Relaxed structures: P3121 GeO2(01-11) on R-3c Al2O3(01-12)

2 cells of GeO2(01-11) on 3 of Al2O3(01-12), with [2-1-10] along [01-1-1]; the film is strained by +3.8% and +0.6% in the plane and −0.9% along its normal. The learned potential PET-MAD placed the film on the substrate, for up to three pairs of terminations. DFT then relaxed up to 6 Å on each side of the interface, with the rest of the substrate held and the rest of the film rigid, and the same atoms of each slab alone.

The interface (60 Al, 36 Ge and 162 O atoms), relaxed in r2SCAN+rVV10:
258
Lattice="0 5.1145 0 -14.2472 0 0 0 0 51.2" pbc="T T F"
O -11.106 1.017 6.884
O -6.357 1.017 6.884
O -1.608 1.017 6.884
O -10.264 3.575 6.885
O -5.515 3.575 6.885
O -0.766 3.575 6.885
Al -9.633 0.123 7.293
Al -4.884 0.123 7.293
Al -0.135 0.123 7.293
Al -11.737 2.68 7.293
Al -6.988 2.68 7.293
Al -2.239 2.68 7.293
O -13.317 1.597 7.799
O -8.568 1.597 7.799
O -3.819 1.597 7.799
O -12.803 4.154 7.799
O -8.053 4.154 7.799
O -3.304 4.154 7.799
Al -11.89 0.474 8.573
Al -7.141 0.474 8.573
Al -2.392 0.474 8.573
Al -14.229 3.032 8.574
Al -9.48 3.032 8.574
Al -4.731 3.032 8.574
O -11.137 2.291 9.023
O -6.388 2.291 9.023
O -1.639 2.291 9.023
O -10.233 4.849 9.024
O -5.484 4.849 9.024
O -0.735 4.849 9.024
O -12.609 0.562 10.3
O -7.86 0.562 10.3
O -3.111 0.562 10.3
O -13.511 3.118 10.3
O -8.762 3.118 10.3
O -4.013 3.118 10.3
Al -11.872 2.348 10.685
Al -7.122 2.348 10.685
Al -2.373 2.348 10.685
Al -9.499 4.905 10.687
Al -4.75 4.905 10.687
Al -0.001 4.905 10.687
O -10.418 1.233 11.393
O -5.669 1.233 11.393
O -0.92 1.233 11.393
O -10.953 3.791 11.393
O -6.203 3.791 11.393
O -1.454 3.791 11.393
Al -11.873 0.119 12.101
Al -7.124 0.119 12.101
Al -2.374 0.119 12.101
Al -9.498 2.676 12.101
Al -4.749 2.676 12.101
Al 0 2.676 12.101
O -12.6 1.909 12.457
O -7.851 1.909 12.457
O -3.102 1.909 12.457
O -13.52 4.466 12.457
O -8.771 4.466 12.457
O -4.022 4.466 12.457
O -11.145 0.206 13.802
O -6.396 0.206 13.802
O -1.647 0.206 13.802
O -10.225 2.763 13.802
O -5.476 2.763 13.802
O -0.727 2.763 13.802
Al -11.873 1.996 14.157
Al -7.124 1.996 14.157
Al -2.374 1.996 14.157
Al -9.498 4.553 14.157
Al -4.749 4.553 14.157
Al 0 4.553 14.157
O -13.327 0.881 14.865
O -8.578 0.881 14.865
O -3.829 0.881 14.865
O -12.793 3.438 14.865
O -8.044 3.438 14.865
O -3.295 3.438 14.865
Al -9.498 2.323 15.573
Al -4.749 2.323 15.573
Al 0 2.323 15.573
Al -11.873 4.881 15.573
Al -7.124 4.881 15.573
Al -2.374 4.881 15.573
O -11.145 1.556 15.928
O -6.396 1.556 15.928
O -1.647 1.556 15.928
O -10.225 4.114 15.928
O -5.476 4.114 15.928
O -0.727 4.114 15.928
O -13.52 2.411 17.274
O -8.771 2.411 17.274
O -4.022 2.411 17.274
O -12.6 4.968 17.274
O -7.851 4.968 17.274
O -3.102 4.968 17.274
Al -11.873 1.643 17.629
Al -7.124 1.643 17.629
Al -2.374 1.643 17.629
Al -9.498 4.201 17.629
Al -4.749 4.201 17.629
Al 0 4.201 17.629
O -10.428 0.521 18.347
O -5.673 0.534 18.325
O -0.911 0.526 18.348
O -10.958 3.082 18.341
O -6.207 3.087 18.321
O -1.448 3.085 18.342
Al -9.515 1.966 19.025
Al -4.736 1.974 19.049
Al -7.113 4.524 19.019
Al -0.004 1.968 19.063
Al -11.874 4.53 19.069
Al -2.373 4.527 19.075
O -7.88 1.206 19.384
O -3.092 1.207 19.421
O -13.506 3.753 19.425
O -8.767 3.756 19.376
O -4.025 3.771 19.416
O -12.601 1.19 19.456
O -10.225 2.058 20.744
O -5.485 2.058 20.698
O -6.423 4.64 20.709
O -0.727 2.073 20.772
O -11.139 4.559 20.78
O -1.645 4.579 20.762
Al -7.116 1.32 21.025
Al -9.48 3.808 21.043
Al -14.242 3.841 21.112
Al -4.766 3.866 21.14
Al -11.866 1.302 21.182
Al -2.414 1.297 21.163
O -8.611 0.082 21.835
O -8.096 2.719 21.806
O -13.324 0.139 21.93
O -3.882 0.222 21.87
O -12.823 2.709 21.911
O -3.303 2.757 21.889
Al -9.495 1.534 22.501
Al -0.095 1.558 22.501
Al -7.107 4.157 22.466
Al -4.784 1.735 22.603
Al -11.812 4.239 22.59
Al -2.415 4.263 22.625
O -6.526 0.905 22.75
O -1.654 0.826 22.814
O -5.561 3.384 22.778
O -11.105 0.807 22.86
O -10.305 3.244 23.049
O -0.669 3.43 22.972
O -8.837 1.611 24.21
O -12.268 3.785 24.348
O -2.911 4.042 24.292
O -4.889 1.243 24.395
Ge -7.036 1.103 24.467
Ge -13.977 3.454 24.507
O -7.359 4.44 24.454
O -14.089 1.67 24.562
Ge -10.589 2.671 24.765
Ge -3.738 0.153 25.134
Ge -0.826 0.914 25.882
O -2.516 1.218 25.892
O -11.505 1.66 25.911
O -6.97 2.055 25.939
Ge -7.923 3.529 25.893
O -9.661 3.704 25.853
O -0.318 4.352 25.855
O -4.733 4.447 26.303
O -0.18 1.753 27.273
O -7.363 4.401 27.271
Ge -11.167 1.171 27.585
O -9.418 1.308 27.676
Ge -4.056 3.677 27.69
O -2.303 3.814 27.675
O -11.782 4.651 27.748
O -4.581 2.026 27.774
Ge -8.235 0.267 28.414
Ge -1.09 2.785 28.387
O -11.843 2.045 28.998
O -4.719 4.602 28.998
Ge -5.27 1.141 29.099
O -7.016 1.252 29.15
Ge -12.394 3.699 29.099
O -14.14 3.809 29.15
O -1.972 1.763 29.493
O -9.095 4.32 29.493
O -4.733 1.825 30.61
O -11.856 4.383 30.61
Ge -1.451 1.134 31.035
O -13.949 1.267 31.024
Ge -8.574 3.691 31.035
O -6.825 3.824 31.024
O -9.161 2.046 31.118
O -2.037 4.603 31.118
Ge -12.749 0.236 31.761
Ge -5.626 2.794 31.761
O -2.132 2.045 32.371
O -9.255 4.602 32.371
Ge -9.807 1.141 32.472
O -11.553 1.252 32.523
Ge -2.683 3.699 32.472
O -4.429 3.809 32.523
O -6.508 1.763 32.866
O -13.632 4.32 32.866
O -9.269 1.825 33.984
O -2.146 4.383 33.984
Ge -5.987 1.134 34.408
O -4.238 1.267 34.397
Ge -13.111 3.691 34.408
O -11.361 3.824 34.397
O -13.697 2.046 34.491
O -6.573 4.603 34.491
Ge -3.038 0.236 35.134
Ge -10.162 2.794 35.134
O -6.668 2.045 35.745
O -13.792 4.602 35.745
Ge -0.096 1.141 35.846
Ge -7.22 3.699 35.846
O -1.842 1.252 35.896
O -8.966 3.809 35.896
O -11.045 1.763 36.239
O -3.921 4.32 36.239
O -13.806 1.825 37.357
O -6.682 4.383 37.357
Ge -10.524 1.134 37.781
O -8.774 1.267 37.77
Ge -3.4 3.691 37.781
O -1.651 3.824 37.77
O -3.986 2.046 37.864
O -11.11 4.603 37.864
Ge -7.588 0.219 38.503
Ge -0.464 2.776 38.503
O -6.402 1.343 39.112
O -13.525 3.9 39.112
Ge -4.699 1.216 39.221
Ge -11.823 3.773 39.221
O -11.182 2.051 39.257
O -4.058 4.608 39.257
O -1.275 1.784 39.661
O -8.399 4.341 39.661
O -4.171 2.001 40.677
O -11.295 4.558 40.677
Ge -11.554 1.12 41.08
O -13.142 1.76 41.114
Ge -4.43 3.678 41.08
O -6.019 4.317 41.114
Ge -0.625 1.324 41.252
Ge -7.748 3.882 41.252
O -7.918 2.172 41.409
O -0.794 4.729 41.409
O -10.522 1.74 42.246
O -3.399 4.298 42.246
O -1.444 2.231 42.454
O -8.568 4.788 42.454
Ge -8.79 1.403 42.792
Ge -1.666 3.96 42.792
O -8.498 1.983 44.311
O -1.374 4.541 44.311

The strained slab of P3121 GeO2(01-11) alone (36 Ge and 72 O atoms), relaxed in r2SCAN+rVV10:
108
Lattice="0 5.1145 0 -14.2472 0 0 0 0 34.56" pbc="T T F"
O -3.173 4.242 6.91
O -11.555 3.272 7.513
O -5.282 1.159 7.608
O -8.844 1.578 7.585
O -13.996 1.684 7.95
O -7.258 4.392 8.005
Ge -3.832 0.044 8.104
Ge -6.946 0.995 8.085
Ge -10.163 2.467 8.323
Ge -13.001 2.979 8.509
O -2.398 0.884 9.04
Ge -0.691 0.737 9.139
O -13.948 4.303 9.161
Ge -7.708 3.519 9.445
O -9.471 3.623 9.435
O -11.552 1.831 9.488
O -7.072 1.907 9.589
O -4.631 4.428 9.558
O -0.171 1.659 10.618
O -7.18 4.337 10.86
O -9.412 1.202 11.029
Ge -4.015 3.736 11.015
O -2.236 3.773 11.007
Ge -11.151 1.122 11.086
O -11.733 4.598 11.142
O -4.548 2.076 11.204
Ge -1.05 2.729 11.738
Ge -8.179 0.25 11.828
O -11.82 2.046 12.404
O -4.696 4.604 12.404
Ge -5.247 1.143 12.504
Ge -12.371 3.7 12.504
O -6.993 1.254 12.555
O -14.117 3.811 12.555
O -1.949 1.764 12.898
O -9.072 4.321 12.898
O -4.71 1.827 14.016
O -11.833 4.384 14.016
Ge -1.428 1.135 14.44
O -13.926 1.268 14.429
Ge -8.551 3.693 14.44
O -6.802 3.825 14.429
O -9.138 2.048 14.523
O -2.014 4.605 14.523
Ge -12.726 0.238 15.166
Ge -5.603 2.795 15.166
O -2.109 2.046 15.777
O -9.233 4.604 15.777
Ge -9.784 1.143 15.877
O -11.53 1.254 15.928
Ge -2.66 3.7 15.877
O -4.406 3.811 15.928
O -6.485 1.764 16.271
O -13.609 4.321 16.271
O -9.246 1.827 17.389
O -2.123 4.384 17.389
Ge -5.964 1.135 17.814
O -4.215 1.268 17.802
Ge -13.088 3.693 17.814
O -11.338 3.825 17.802
O -13.674 2.048 17.896
O -6.55 4.605 17.896
Ge -3.015 0.238 18.539
Ge -10.139 2.795 18.539
O -6.645 2.046 19.15
O -13.769 4.604 19.15
Ge -0.073 1.143 19.251
O -1.819 1.254 19.301
Ge -7.197 3.7 19.251
O -8.943 3.811 19.301
O -11.022 1.764 19.645
O -3.898 4.321 19.645
O -13.783 1.827 20.762
O -6.659 4.384 20.762
Ge -10.501 1.135 21.187
O -8.751 1.268 21.175
Ge -3.377 3.693 21.187
O -1.628 3.825 21.175
O -3.963 2.048 21.269
O -11.087 4.605 21.269
Ge -7.565 0.22 21.908
Ge -0.441 2.777 21.908
O -6.379 1.345 22.517
O -13.502 3.902 22.517
Ge -4.676 1.218 22.626
Ge -11.8 3.775 22.626
O -11.159 2.053 22.663
O -4.035 4.61 22.663
O -1.252 1.785 23.066
O -8.376 4.342 23.066
O -4.148 2.002 24.083
O -11.272 4.559 24.083
Ge -11.531 1.122 24.485
O -13.119 1.761 24.52
Ge -4.407 3.679 24.485
O -5.996 4.319 24.52
Ge -0.602 1.326 24.658
Ge -7.725 3.883 24.658
O -7.895 2.174 24.815
O -0.771 4.731 24.815
O -10.499 1.742 25.651
O -3.376 4.299 25.651
O -1.421 2.233 25.859
O -8.545 4.79 25.859
Ge -8.767 1.404 26.197
Ge -1.643 3.961 26.197
O -8.475 1.985 27.716
O -1.351 4.542 27.716
